Relaxed surfaces of Te2Bi4Ag (R3m)

Miller indices refer to the conventional cell with roughly a = 4.4 Å, c = 79.1 Å. A slab's termination, or an adsorbate's site, needn't be the most stable one. Unless it was free, the lattice is the bulk crystal's, which may come from another functional.

A (0001) slab (2 Ag, 8 Bi and 4 Te atoms), relaxed in r2SCAN+rVV10 with the first 8 atoms held:
14
Lattice="4.4472 0 0 -2.2236 3.8514 0 0 0 38.0447" pbc="T T F"
Ag 0 0 12.232
Te 2.224 1.284 14.074
Bi 0 2.568 15.823
Te 0 0 17.781
Ag 2.224 1.284 19.074
Bi 0 2.568 20.957
Bi 0 0 22.669
Bi 2.224 1.284 25.046
Te 0 0 7.288
Bi 2.224 1.284 8.947
Te 0 2.568 10.983
Bi 0 2.568 26.697
Bi 0 0 29.218
Bi 2.224 1.284 30.861

A (0001) slab (2 Ag, 8 Bi and 4 Te atoms), relaxed in r2SCAN+rVV10 with the first 8 atoms held:
14
Lattice="4.4472 0 0 -2.2236 3.8514 0 0 0 38.6546" pbc="T T F"
Bi 0 0 12.976
Bi 2.224 1.284 15.432
Bi 0 2.568 17.088
Te 0 0 19.581
Bi 2.224 1.284 21.295
Te 0 2.568 23.25
Ag 0 0 24.583
Te 2.224 1.284 26.424
Bi 0 0 7.15
Bi 2.224 1.284 8.794
Bi 0 2.568 11.335
Bi 0 2.568 28.146
Te 0 0 30.199
Ag 2.224 1.284 31.005

A (0 1 -1 11) slab (8 Ag, 32 Bi and 16 Te atoms), relaxed in r2SCAN+rVV10 with the first 20 atoms held:
56
Lattice="4.4472 0 0 2.2236 29.6557 0 0 0 27.7745" pbc="T T F"
Te 4.447 25.303 11.622
Ag 2.224 23.073 11.874
Te 4.447 21.289 12.368
Bi 2.224 18.96 12.567
Bi 2.224 14.037 12.821
Te 4.447 16.84 12.879
Bi 2.224 9.199 13.121
Bi 4.447 11.97 13.161
Bi 2.224 4.428 13.457
Bi 4.447 7.13 13.46
Bi 4.447 2.312 13.771
Ag 2.224 0.045 14.003
Te 2.224 27.952 14.517
Bi 4.447 25.619 14.713
Te 2.224 23.469 15.009
Ag 4.447 21.239 15.261
Te 2.224 19.455 15.755
Bi 4.447 17.126 15.953
Bi 4.447 12.203 16.207
Te 2.224 15.006 16.266
Te 4.447 1.693 7.47
Bi 4.447 29.14 8
Te 2.224 26.914 8.3
Ag 4.447 24.956 8.7
Te 2.224 23.116 8.933
Ag 2.224 2.357 9.04
Te 2.224 18.79 9.445
Bi 4.447 20.94 9.386
Bi 2.224 14.134 9.782
Bi 4.447 16.216 9.932
Bi 2.224 9.408 10.017
Bi 4.447 11.43 10.085
Bi 4.447 6.746 10.369
Bi 2.224 4.731 10.452
Ag 4.447 2.037 10.834
Te 2.224 0.049 11.044
Bi 2.224 27.404 11.305
Bi 2.224 10.125 16.388
Bi 2.224 5.289 16.804
Bi 4.447 7.38 16.826
Bi 4.447 2.563 17.147
Ag 2.224 27.815 17.339
Bi 2.224 0.427 17.364
Te 4.447 25.917 17.819
Bi 2.224 23.652 17.978
Te 4.447 21.518 18.292
Ag 2.224 19.448 18.63
Te 4.447 17.602 18.959
Bi 2.224 15.107 19.188
Te 4.447 13.048 19.347
Bi 2.224 10.139 19.457
Bi 4.447 8.115 19.825
Bi 2.224 5.216 19.851
Bi 4.447 3.201 20.169
Bi 2.224 28.026 20.152
Bi 2.224 0.399 20.392
